Relaxed structures from a DFT study of interstitial H near the interface of nitrided SiO2 on the polar faces of 4H-SiC

They can include metastable forms and reference structures, such as a clean host or a free molecule. Learned potentials proposed many of the starting structures, and made any amorphous part.

A periodic cell (C83H4N13O62Si122, net moment 1 μB), relaxed in r2SCAN:
284
Lattice="11.0972 0 0 -0.4268 11.089 0 -0.4669 -0.38 26.8402" pbc="T T T"
C 7.987 0.699 0.543
C 2.027 2.056 0.715
C 3.292 7.289 0.697
C 0.213 7.948 0.695
C 10.13 2.939 0.796
C 6.344 6.519 0.758
N 5.006 1.378 0.921
C 1.215 5.056 0.863
N 8.375 8.786 0.888
N 5.404 9.564 0.862
N 2.45 10.247 0.937
N 10.544 10.97 0.898
N 7.094 3.607 0.965
N 4.193 4.284 0.971
N 9.253 5.825 1.004
Si 9.728 1.137 1.312
Si 5.029 7.855 1.287
Si 1.997 8.549 1.338
Si 10.047 9.287 1.3
Si 7.101 10.007 1.257
Si 1.577 0.322 1.366
Si 6.683 1.901 1.355
Si 3.759 2.587 1.366
Si 0.763 3.331 1.427
Si 8.777 4.133 1.435
Si 5.843 4.777 1.435
Si 2.943 5.515 1.428
Si 8.051 7.078 1.411
Si 4.141 10.758 1.366
Si -0.156 6.248 1.474
C 9.682 1.132 3.214
C 6.709 1.857 3.244
C 4.993 7.773 3.201
C 1.993 8.497 3.232
C 10.126 9.237 3.211
C 7.128 10.029 3.186
C 1.579 0.378 3.251
C 3.712 2.591 3.26
C 0.745 3.332 3.293
C 8.831 4.087 3.3
C 5.856 4.829 3.3
C 2.881 5.564 3.294
C -0.119 6.287 3.321
C 7.98 7.056 3.281
C 4.142 10.732 3.251
Si 8.839 10.485 3.847
Si 6.276 0.14 3.875
Si 3.288 0.868 3.891
Si 0.299 1.601 3.885
Si 8.406 2.352 3.886
Si 5.426 3.09 3.899
Si 2.454 3.828 3.913
Si 10.545 4.561 3.922
Si 7.557 5.327 3.921
Si 4.583 6.061 3.905
Si 1.591 6.786 3.906
Si 9.689 7.537 3.907
Si 6.701 8.296 3.861
Si 3.709 9.006 3.864
Si 0.721 9.739 3.875
C 6.276 0.135 5.781
C 3.29 0.871 5.788
C 0.3 1.605 5.778
C 8.412 2.348 5.783
C 5.431 3.092 5.789
C 2.447 3.833 5.798
C 10.548 4.566 5.803
C 7.557 5.321 5.804
C 4.579 6.061 5.794
C 1.588 6.788 5.799
C 9.688 7.535 5.795
C 6.695 8.28 5.77
C 3.711 9.002 5.774
C 0.727 9.734 5.774
C 8.836 10.478 5.755
Si 1.581 0.369 6.398
Si 9.69 1.108 6.392
Si 6.706 1.858 6.412
Si 3.727 2.599 6.411
Si 0.735 3.333 6.405
Si 8.832 4.081 6.405
Si 5.85 4.822 6.42
Si 2.875 5.561 6.415
Si -0.128 6.301 6.41
Si 7.977 7.048 6.416
Si 4.994 7.782 6.415
Si 2.007 8.511 6.418
Si 10.116 9.257 6.409
Si 7.128 9.996 6.402
Si 4.141 10.727 6.41
C 1.582 0.366 8.283
C 9.687 1.104 8.276
C 6.703 1.862 8.306
C 3.729 2.603 8.294
C 0.734 3.336 8.291
C 8.825 4.087 8.282
C 5.844 4.821 8.313
C 2.874 5.562 8.3
C -0.135 6.307 8.291
C 7.977 7.044 8.313
C 4.989 7.778 8.312
C 2.003 8.511 8.321
C 10.116 9.26 8.307
C 7.124 9.994 8.3
C 4.137 10.726 8.312
Si -0.119 -0.105 8.934
Si 7.982 0.628 8.932
Si 4.994 1.366 8.939
Si 2.03 2.081 8.891
Si 10.093 2.838 8.87
Si 7.127 3.592 8.934
Si 1.161 5.092 8.895
Si 9.264 5.804 8.93
Si 6.267 6.547 8.942
Si 0.29 8.022 8.948
Si 8.408 8.773 8.936
Si 5.417 9.496 8.946
Si 4.139 4.327 8.951
Si 3.285 7.281 8.957
Si 2.427 10.234 8.953
C 10.085 2.838 10.724
C -0.113 -0.094 10.845
C 7.982 0.632 10.831
C 4.988 1.367 10.838
C 2.038 2.073 10.757
C 7.13 3.599 10.832
C 1.159 5.104 10.763
C 9.265 5.802 10.837
C 6.266 6.548 10.844
C 8.407 8.78 10.835
C 4.137 4.33 10.867
C 3.275 7.273 10.87
C 0.276 8.021 10.862
C 5.408 9.487 10.853
C 2.418 10.227 10.87
Si 0.728 3.334 11.171
Si 9.701 1.148 11.437
Si 6.696 1.873 11.442
Si 8.86 4.061 11.438
Si 7.982 7.048 11.431
Si 1.592 0.4 11.506
Si 3.696 2.597 11.471
Si 5.856 4.822 11.476
Si 2.834 5.546 11.5
Si -0.124 6.276 11.484
Si 4.978 7.756 11.496
Si 1.98 8.496 11.49
Si 10.113 9.282 11.466
Si 7.113 10.002 11.453
Si 4.133 10.728 11.468
C 0.732 3.322 12.901
C 9.718 1.169 13.338
C 6.676 1.883 13.318
C 7.986 7.055 13.304
C 3.682 2.612 13.386
C 8.893 4.048 13.364
C 5.892 4.831 13.399
C -0.139 6.251 13.448
C 4.961 7.724 13.432
C 1.958 8.491 13.397
C 10.105 9.31 13.388
C 7.109 10.009 13.351
C 4.133 10.71 13.368
C 1.591 0.419 13.504
C 2.815 5.51 13.452
Si 6.251 0.159 13.95
Si 0.348 1.827 13.931
Si 8.4 2.354 13.919
Si 2.213 3.736 13.922
Si -0.385 4.377 13.907
Si 7.647 5.323 13.911
Si 9.667 7.576 13.925
Si 3.681 8.988 13.941
Si 8.803 10.557 13.94
Si 3.334 0.89 14.012
Si 5.415 3.126 13.992
Si 6.692 8.265 13.974
Si 4.546 5.966 14.065
Si 1.548 6.738 14.067
Si 0.704 9.759 14.056
C 0.725 3.301 15.224
O 7.923 5.44 15.545
H 6.718 8.253 15.459
O 3.646 0.967 15.648
O 8.398 2.177 15.566
O 3.475 8.945 15.582
O 8.578 10.711 15.601
N 6.31 0.401 15.704
O 4.554 5.695 15.719
N 9.502 7.758 15.661
N 5.386 3.107 15.764
N 0.7 9.442 15.842
N 1.572 6.828 15.9
Si 7.933 0.744 16.192
Si 5.068 1.466 16.298
H 0.703 3.267 16.315
Si 2.111 8.466 16.292
Si 8.971 6.297 16.402
Si 10.387 8.857 16.622
Si 5.027 4.501 16.735
O 10.341 5.427 16.741
Si 0.624 6.18 17.167
O 6.147 5.188 17.718
O 7.943 0.864 17.775
O 8.279 6.768 17.766
O -0.106 7.655 17.775
O 2.45 8.445 17.847
O 4.925 1.522 17.922
O 3.941 3.947 17.854
O 9.725 9.649 17.872
Si 6.902 6.36 18.52
H 10.316 7.496 18.472
O 1.167 5.675 18.623
O 6.019 7.709 18.67
O 0.334 0.619 18.771
Si 4.024 2.598 18.765
O 2.537 1.999 18.981
Si 10.019 10.503 19.224
Si 7.635 0.422 19.285
O 6.056 10.361 19.345
Si 2.477 8.864 19.391
O 2.12 10.435 19.462
Si 1.742 0.752 19.58
Si 5.572 8.849 19.735
O 9.033 -0.172 19.809
O 7.468 5.842 19.935
O 3.977 8.742 19.942
O 7.425 1.783 20.124
Si 0.741 6.346 20.088
O 10.173 6.271 20.094
O 1.451 7.82 20.128
O 4.646 2.821 20.23
O -0.369 9.807 20.542
Si 8.824 5.55 20.765
O 8.956 3.926 20.875
O 6.235 8.445 21.143
O 1.36 0.896 21.159
Si 7.937 2.736 21.346
O 1.202 5.596 21.427
Si 5.148 2.634 21.753
Si 0.2 10.68 21.828
O 6.568 3.414 21.906
O 7.578 10.445 22.137
O 5.471 1.093 22.155
O 8.604 6.189 22.215
O 8.671 1.845 22.482
Si 6.603 9.218 22.503
O 10.507 0.018 22.767
O 3.997 3.129 22.756
O 1.274 9.921 22.769
Si 8.957 0.331 22.998
Si 1.304 5.763 23.044
O 5.3 9.818 23.235
O 2.347 6.924 23.438
Si 5.285 0.251 23.531
Si 7.745 6.635 23.5
O 7.348 8.186 23.45
O 1.851 4.363 23.59
O 6.421 5.718 23.656
O -0.098 6.113 23.74
O 3.717 0.246 23.829
Si 3.212 3.651 24.064
Si 2.044 10.372 24.14
O 8.601 0.001 24.555
O 4.599 7.317 24.651
O 6.137 0.87 24.777
O 4.234 4.675 24.784
Si 5.318 5.87 24.826
O 8.65 6.555 24.809
Si 3.007 7.533 24.783
O 2.595 9.072 24.896
O 1.507 0.136 25.101
O 2.674 2.516 25.077
Si 10.129 6.046 25.114
O -0.042 2.165 25.198
O 8.28 2.354 25.334
O 9.969 4.463 25.45
Si 7.6 0.86 25.523
Si 1.429 1.651 25.688
Si 9.739 2.904 25.825
O 2.545 6.715 26.109
O -0.275 7.141 26.12
O 6.145 5.894 26.201
H 0.793 4.682 26.613

A periodic cell (C83H4N13O62Si122, charge -1), relaxed in r2SCAN:
284
Lattice="11.0972 0 0 -0.4268 11.089 0 -0.4669 -0.38 26.8402" pbc="T T T"
C 7.987 0.705 0.55
C 2.041 2.072 0.718
C 6.349 6.506 0.749
C 3.294 7.277 0.693
C 0.214 7.945 0.674
C 10.14 2.937 0.793
N 5.006 1.374 0.922
C 1.22 5.057 0.862
N 8.376 8.784 0.878
N 5.408 9.562 0.862
N 2.451 10.247 0.945
N 10.547 10.971 0.888
N 7.098 3.602 0.964
N 4.197 4.281 0.97
N 9.253 5.82 0.996
Si 7.105 10.005 1.249
Si 9.733 1.134 1.305
Si 5.032 7.846 1.273
Si 1.997 8.546 1.323
Si 10.049 9.286 1.284
Si 1.581 0.326 1.352
Si 6.681 1.899 1.351
Si 3.763 2.587 1.367
Si 0.771 3.333 1.426
Si 8.781 4.131 1.421
Si 5.845 4.771 1.431
Si 2.948 5.51 1.428
Si 8.052 7.072 1.397
Si 4.14 10.753 1.358
Si -0.156 6.247 1.456
C 1.575 0.375 3.24
C 9.682 1.129 3.206
C 6.706 1.852 3.238
C 4.993 7.766 3.188
C 1.991 8.489 3.219
C 10.124 9.233 3.197
C 7.126 10.023 3.177
C 4.14 10.727 3.243
C 3.713 2.586 3.258
C 0.744 3.329 3.289
C 8.829 4.082 3.287
C 5.854 4.821 3.295
C 2.881 5.556 3.291
C -0.122 6.282 3.306
C 7.979 7.052 3.269
Si 8.834 10.481 3.837
Si 6.273 0.134 3.872
Si 3.284 0.863 3.886
Si 0.296 1.599 3.879
Si 8.403 2.347 3.882
Si 5.424 3.084 3.897
Si 2.451 3.822 3.911
Si 10.543 4.556 3.914
Si 7.554 5.322 3.913
Si 4.581 6.056 3.899
Si 1.588 6.78 3.901
Si 9.687 7.533 3.896
Si 6.696 8.291 3.852
Si 3.707 8.999 3.855
Si 0.719 9.733 3.863
C 8.826 10.471 5.74
C 6.266 0.13 5.77
C 3.28 0.864 5.777
C 0.29 1.598 5.766
C 8.402 2.343 5.771
C 5.423 3.085 5.781
C 2.439 3.825 5.789
C 10.539 4.561 5.789
C 7.547 5.316 5.79
C 4.572 6.055 5.783
C 1.578 6.782 5.787
C 9.678 7.528 5.779
C 6.685 8.274 5.758
C 3.702 8.995 5.76
C 0.718 9.727 5.758
Si 1.57 0.361 6.388
Si 9.678 1.101 6.383
Si 6.696 1.851 6.408
Si 3.717 2.591 6.405
Si 0.725 3.326 6.398
Si 8.822 4.075 6.397
Si 5.842 4.815 6.414
Si 2.866 5.555 6.407
Si -0.138 6.295 6.4
Si 7.967 7.041 6.407
Si 4.984 7.776 6.409
Si 1.997 8.504 6.412
Si 10.106 9.249 6.399
Si 7.117 9.99 6.396
Si 4.13 10.72 6.404
C 1.567 0.354 8.264
C 9.672 1.094 8.257
C 6.689 1.852 8.294
C 3.717 2.593 8.279
C 0.72 3.326 8.272
C 8.81 4.079 8.264
C 5.83 4.811 8.298
C 2.863 5.553 8.28
C -0.149 6.298 8.271
C 7.962 7.034 8.295
C 4.975 7.769 8.296
C 1.99 8.501 8.305
C 10.101 9.25 8.287
C 7.108 9.985 8.285
C 4.122 10.717 8.297
Si -0.135 -0.116 8.922
Si 7.968 0.618 8.925
Si 4.979 1.355 8.932
Si 2.016 2.068 8.878
Si 10.076 2.828 8.854
Si 7.113 3.583 8.928
Si 4.125 4.317 8.943
Si 1.149 5.084 8.878
Si 9.25 5.795 8.92
Si 6.252 6.537 8.936
Si 0.273 8.012 8.939
Si 8.391 8.761 8.927
Si 5.401 9.485 8.939
Si 2.411 10.225 8.946
Si 3.27 7.269 8.95
C 2.021 2.055 10.733
C 10.064 2.826 10.697
C 1.147 5.093 10.731
C -0.136 -0.109 10.819
C 7.963 0.622 10.817
C 4.967 1.354 10.823
C 7.114 3.587 10.818
C 4.121 4.316 10.848
C 9.25 5.791 10.813
C 6.244 6.532 10.826
C 0.253 8.007 10.837
C 8.383 8.766 10.812
C 5.387 9.473 10.836
C 3.254 7.259 10.853
C 2.398 10.218 10.851
Si 0.711 3.323 11.14
Si 9.686 1.135 11.423
Si 6.674 1.861 11.435
Si 8.844 4.056 11.425
Si 7.961 7.032 11.427
Si 7.092 9.986 11.45
Si 1.561 0.381 11.495
Si 3.677 2.587 11.457
Si 5.838 4.81 11.476
Si 2.818 5.531 11.493
Si -0.138 6.262 11.474
Si 4.958 7.741 11.497
Si 1.954 8.484 11.482
Si 10.085 9.266 11.462
Si 4.112 10.713 11.46
C 0.71 3.315 12.861
C 9.696 1.165 13.312
C 6.652 1.872 13.301
C 8.876 4.042 13.331
C 7.962 7.035 13.276
C 10.06 9.293 13.346
C 7.074 9.997 13.333
C 4.103 10.699 13.348
C 3.656 2.594 13.363
C 5.869 4.816 13.386
C 2.794 5.496 13.435
C -0.142 6.232 13.398
C 4.934 7.716 13.421
C 1.926 8.476 13.352
C 1.553 0.398 13.47
Si 6.22 0.148 13.947
Si 0.33 1.824 13.882
Si 8.379 2.357 13.905
Si 2.182 3.724 13.886
Si -0.398 4.376 13.884
Si 7.631 5.315 13.918
Si 9.653 7.548 13.946
Si 3.631 8.972 13.937
Si 8.773 10.543 13.925
Si 3.29 0.869 13.997
Si 5.387 3.114 13.989
Si 6.68 8.245 13.969
Si 4.522 5.954 14.06
Si 1.526 6.736 14.095
Si 0.645 9.719 14.064
C 0.706 3.281 15.18
H 6.7 8.246 15.45
O 8.342 2.227 15.546
O 7.904 5.395 15.53
O 8.512 10.796 15.541
O 3.588 0.956 15.621
N 9.533 7.666 15.607
O 3.392 8.954 15.551
N 6.26 0.417 15.693
O 4.534 5.675 15.702
N 5.324 3.092 15.754
N 0.6 9.419 15.766
N 1.575 6.828 15.874
Si 7.885 0.788 16.177
Si 4.997 1.454 16.297
H 0.685 3.262 16.268
Si 1.991 8.512 16.282
Si 8.984 6.279 16.386
Si 4.989 4.49 16.739
O 10.333 5.352 16.688
Si 10.302 8.904 16.873
Si 0.519 6.276 17.16
H 8.91 9.252 17.188
O 6.103 5.14 17.729
O 8.211 6.708 17.722
O -0.169 7.62 17.739
O 7.909 0.915 17.757
O 2.421 8.635 17.812
O 4.815 1.496 17.913
O 3.901 3.932 17.854
O -0.254 9.971 18.103
Si 6.886 6.313 18.522
O 1.163 5.723 18.583
O 5.957 7.631 18.723
Si 4.029 2.62 18.808
Si 7.729 0.273 19.22
O 2.562 2.128 19.257
O 6.053 10.322 19.264
O 0.221 1.002 19.438
Si 2.388 9.002 19.362
Si 10.238 10.586 19.415
O 8.642 10.545 19.532
O 2.07 10.58 19.584
Si 5.51 8.843 19.705
Si 1.77 0.91 19.923
O 7.457 5.761 19.933
O 3.913 8.824 19.901
Si 0.679 6.459 19.98
O 10.149 6.219 20.118
O 1.375 7.942 20.082
O 7.622 1.564 20.194
O 4.829 2.835 20.194
Si 8.842 5.462 20.719
O 9.014 3.832 20.806
O -0.346 9.931 20.845
O 6.179 8.518 21.139
Si 8.062 2.626 21.336
O 1.232 5.749 21.352
O 1.63 0.901 21.561
Si 5.247 2.6 21.732
O 6.694 3.301 21.916
O 5.482 1.043 22.148
O 7.788 10.377 22.135
Si 0.315 10.714 22.092
O 8.614 6.008 22.219
O 8.791 1.805 22.537
Si 6.708 9.219 22.472
O 4.095 3.122 22.732
Si 1.345 5.816 22.951
O 1.32 9.805 22.981
O 10.643 0.072 23.066
Si 9.062 0.298 23.072
O 5.49 9.853 23.323
O 1.917 4.394 23.446
O 7.409 8.105 23.361
Si 7.774 6.552 23.456
O 2.38 6.956 23.458
Si 5.351 0.248 23.551
O 6.432 5.666 23.659
O -0.042 6.108 23.725
O 3.799 0.178 23.909
Si 3.237 3.659 23.984
Si 2.136 10.319 24.277
O 8.569 -0.033 24.597
O 4.639 7.291 24.701
O 6.142 0.954 24.799
O 4.233 4.663 24.774
Si 5.339 5.833 24.823
O 8.671 6.51 24.785
Si 3.044 7.498 24.815
O 2.664 2.546 25.018
Si 10.165 6.04 25.071
O 2.69 9.037 25.066
O 1.606 0.124 25.215
O -0.019 2.143 25.213
O 8.309 2.36 25.339
Si 7.6 0.88 25.526
O 10.023 4.459 25.454
Si 1.468 1.666 25.683
Si 9.769 2.903 25.814
O 2.561 6.645 26.119
O -0.266 7.141 26.104
O 6.165 5.834 26.207
H 0.804 4.68 26.613

A periodic cell (C83H4N13O62Si122, charge -1), relaxed in r2SCAN:
284
Lattice="11.0972 0 0 -0.4268 11.089 0 -0.4669 -0.38 26.8402" pbc="T T T"
C 7.99 0.715 0.564
C 2.041 2.078 0.732
C 3.295 7.292 0.69
C 0.216 7.955 0.68
C 10.143 2.946 0.807
C 6.351 6.52 0.753
N 5.011 1.385 0.932
C 1.224 5.066 0.869
N 8.38 8.794 0.887
N 5.412 9.574 0.868
N 10.55 10.98 0.901
N 7.101 3.613 0.975
N 4.201 4.291 0.978
N 9.256 5.83 1.008
N 2.457 10.257 0.951
Si 9.736 1.144 1.313
Si 5.035 7.858 1.274
Si 2.001 8.557 1.326
Si 10.053 9.296 1.29
Si 7.109 10.017 1.255
Si 1.585 0.335 1.358
Si 6.686 1.909 1.359
Si 3.766 2.597 1.371
Si 0.775 3.341 1.434
Si 8.785 4.141 1.429
Si 5.849 4.783 1.435
Si 2.952 5.521 1.428
Si 8.055 7.083 1.402
Si 4.145 10.764 1.361
Si -0.152 6.256 1.462
C 1.582 0.384 3.249
C 9.688 1.139 3.216
C 6.712 1.863 3.248
C 4.998 7.777 3.193
C 1.996 8.5 3.225
C 10.13 9.243 3.206
C 7.132 10.033 3.185
C 4.146 10.738 3.249
C 3.719 2.597 3.265
C 0.75 3.34 3.298
C 8.835 4.093 3.297
C 5.86 4.833 3.301
C 2.887 5.568 3.295
C -0.116 6.292 3.314
C 7.984 7.062 3.277
Si 8.841 10.491 3.843
Si 6.279 0.145 3.877
Si 3.291 0.874 3.891
Si 0.304 1.609 3.885
Si 8.41 2.357 3.889
Si 5.43 3.095 3.902
Si 2.458 3.834 3.915
Si 10.55 4.566 3.921
Si 7.56 5.333 3.919
Si 4.587 6.067 3.902
Si 1.594 6.79 3.905
Si 9.694 7.543 3.901
Si 6.702 8.302 3.856
Si 3.713 9.009 3.859
Si 0.726 9.742 3.868
C 8.836 10.482 5.749
C 6.275 0.14 5.777
C 3.29 0.875 5.784
C 0.3 1.609 5.775
C 8.411 2.353 5.78
C 5.432 3.096 5.788
C 2.448 3.836 5.796
C 10.547 4.571 5.798
C 7.556 5.326 5.798
C 4.58 6.065 5.789
C 1.587 6.792 5.794
C 9.688 7.539 5.787
C 6.694 8.284 5.764
C 3.711 9.005 5.767
C 0.727 9.738 5.766
Si 1.58 0.372 6.394
Si 9.688 1.111 6.389
Si 6.706 1.862 6.413
Si 3.727 2.602 6.409
Si 0.735 3.337 6.404
Si 8.832 4.086 6.403
Si 5.851 4.826 6.418
Si 2.875 5.565 6.412
Si -0.129 6.306 6.406
Si 7.977 7.051 6.412
Si 4.993 7.786 6.411
Si 2.007 8.515 6.416
Si 10.117 9.259 6.404
Si 7.127 10 6.4
Si 4.14 10.731 6.407
C 1.58 0.365 8.271
C 9.684 1.105 8.265
C 6.701 1.863 8.3
C 3.728 2.603 8.286
C 0.732 3.338 8.282
C 8.822 4.089 8.273
C 5.843 4.821 8.305
C 2.874 5.563 8.288
C -0.137 6.309 8.28
C 7.975 7.044 8.303
C 4.987 7.778 8.3
C 2.002 8.512 8.312
C 10.114 9.261 8.295
C 7.121 9.995 8.291
C 4.135 10.728 8.302
Si -0.122 -0.105 8.927
Si 7.98 0.629 8.928
Si 4.992 1.366 8.937
Si 2.029 2.079 8.884
Si 10.088 2.839 8.861
Si 7.125 3.593 8.934
Si 4.138 4.327 8.946
Si 1.159 5.095 8.887
Si 9.263 5.805 8.928
Si 6.264 6.546 8.939
Si 0.287 8.022 8.944
Si 8.405 8.772 8.93
Si 5.413 9.494 8.94
Si 2.425 10.236 8.949
Si 3.283 7.279 8.952
C 2.035 2.068 10.742
C 10.078 2.837 10.707
C 1.158 5.106 10.745
C -0.119 -0.097 10.826
C 7.978 0.632 10.822
C 4.984 1.364 10.829
C 7.129 3.596 10.827
C 9.264 5.799 10.826
C 6.261 6.542 10.831
C 0.271 8.016 10.847
C 8.402 8.777 10.818
C 5.4 9.481 10.835
C 4.136 4.326 10.853
C 3.27 7.268 10.855
C 2.414 10.229 10.856
Si 0.724 3.334 11.15
Si 9.7 1.145 11.429
Si 6.69 1.87 11.444
Si 8.858 4.063 11.439
Si 7.976 7.044 11.427
Si 7.104 9.996 11.445
Si 1.579 0.393 11.497
Si 3.694 2.598 11.463
Si 5.853 4.819 11.481
Si 2.835 5.54 11.495
Si -0.127 6.275 11.487
Si 4.973 7.749 11.495
Si 1.975 8.494 11.483
Si 10.105 9.279 11.463
Si 4.13 10.723 11.463
C 0.723 3.328 12.873
C 9.713 1.173 13.318
C 6.672 1.88 13.31
C 7.977 7.049 13.281
C 7.088 10.003 13.32
C 4.125 10.708 13.35
C 3.675 2.606 13.368
C 8.89 4.047 13.354
C 5.888 4.825 13.392
C 2.812 5.503 13.434
C -0.135 6.251 13.434
C 4.952 7.719 13.417
C 1.955 8.485 13.357
C 10.091 9.309 13.357
C 1.577 0.413 13.475
Si 0.346 1.834 13.892
Si 8.395 2.354 13.932
Si 2.2 3.732 13.893
Si -0.384 4.382 13.905
Si 7.646 5.326 13.92
Si 9.655 7.577 13.936
Si 3.664 8.981 13.937
Si 8.782 10.554 13.915
Si 6.243 0.156 13.956
Si 3.317 0.881 14.002
Si 5.409 3.12 14
Si 6.688 8.26 13.965
Si 4.539 5.958 14.067
Si 1.556 6.743 14.095
Si 0.693 9.738 14.053
C 0.725 3.288 15.193
H 6.701 8.258 15.445
O 7.923 5.445 15.531
O 8.504 10.752 15.52
O 3.616 0.959 15.622
O 8.372 2.193 15.568
N 9.455 7.764 15.623
O 3.454 8.949 15.557
N 6.285 0.41 15.697
O 4.546 5.668 15.705
N 5.352 3.093 15.758
N 0.689 9.423 15.774
N 1.629 6.819 15.871
Si 7.917 0.749 16.211
Si 5.03 1.45 16.305
H 0.708 3.259 16.281
Si 2.081 8.486 16.306
Si 8.978 6.314 16.411
O 10.352 5.42 16.638
Si 10.39 8.813 16.665
Si 5.002 4.483 16.752
Si 0.573 6.27 17.157
O 9.601 9.812 17.611
O 6.126 5.149 17.721
O -0.089 7.661 17.66
O 7.933 0.854 17.783
O 3.907 3.922 17.85
O 8.235 6.729 17.753
O 2.472 8.597 17.839
O 4.841 1.495 17.911
Si 6.896 6.313 18.541
O 1.149 5.694 18.582
O 5.986 7.632 18.734
Si 3.971 2.578 18.782
H 0.281 9.369 18.87
O 0.295 0.628 18.954
O 2.487 2.043 19.08
Si 10.224 10.23 19.181
Si 7.784 0.235 19.272
O 6.068 10.308 19.305
Si 2.416 8.949 19.41
O 2.205 10.537 19.647
Si 1.699 0.787 19.723
Si 5.536 8.83 19.741
O 8.671 10.555 19.694
O 7.47 5.744 19.936
O 3.944 8.737 19.934
Si 0.7 6.392 20.022
O 10.161 6.196 20.12
O 1.462 7.829 20.132
O 7.601 1.575 20.185
O 4.69 2.791 20.211
Si 8.845 5.459 20.745
O 8.999 3.834 20.852
O -0.45 9.874 20.863
O 6.205 8.485 21.172
O 1.396 0.97 21.325
Si 8.014 2.628 21.339
O 1.214 5.641 21.378
Si 5.191 2.592 21.727
O 6.629 3.324 21.857
Si 0.215 10.756 21.99
O 5.467 1.049 22.164
O 8.604 6.056 22.222
O 7.734 10.397 22.192
Si 6.682 9.22 22.508
O 8.701 1.827 22.575
O 4.069 3.124 22.758
O 1.322 9.954 22.89
Si 1.331 5.78 22.976
O 10.621 0.143 23.058
Si 9.04 0.323 23.085
O 5.433 9.844 23.328
O 2.371 6.93 23.443
O 7.381 8.124 23.425
O 1.89 4.375 23.522
Si 7.761 6.574 23.472
Si 5.336 0.255 23.565
O 6.422 5.677 23.666
O -0.057 6.109 23.733
O 3.79 0.225 23.95
Si 3.234 3.656 24.023
Si 2.101 10.367 24.229
O 8.59 -0.016 24.63
O 4.617 7.305 24.7
O 6.148 0.948 24.809
O 4.229 4.672 24.798
Si 5.327 5.851 24.826
O 8.661 6.509 24.799
Si 3.019 7.516 24.792
O 2.629 9.05 24.99
O 2.678 2.545 25.066
Si 10.156 6.047 25.081
O 1.583 0.131 25.223
O -0.018 2.164 25.23
O 8.299 2.378 25.365
Si 7.603 0.889 25.536
O 10.018 4.47 25.476
Si 1.462 1.668 25.696
Si 9.765 2.913 25.826
O 2.545 6.681 26.117
O -0.273 7.149 26.113
O 6.16 5.86 26.209
H 0.804 4.686 26.62
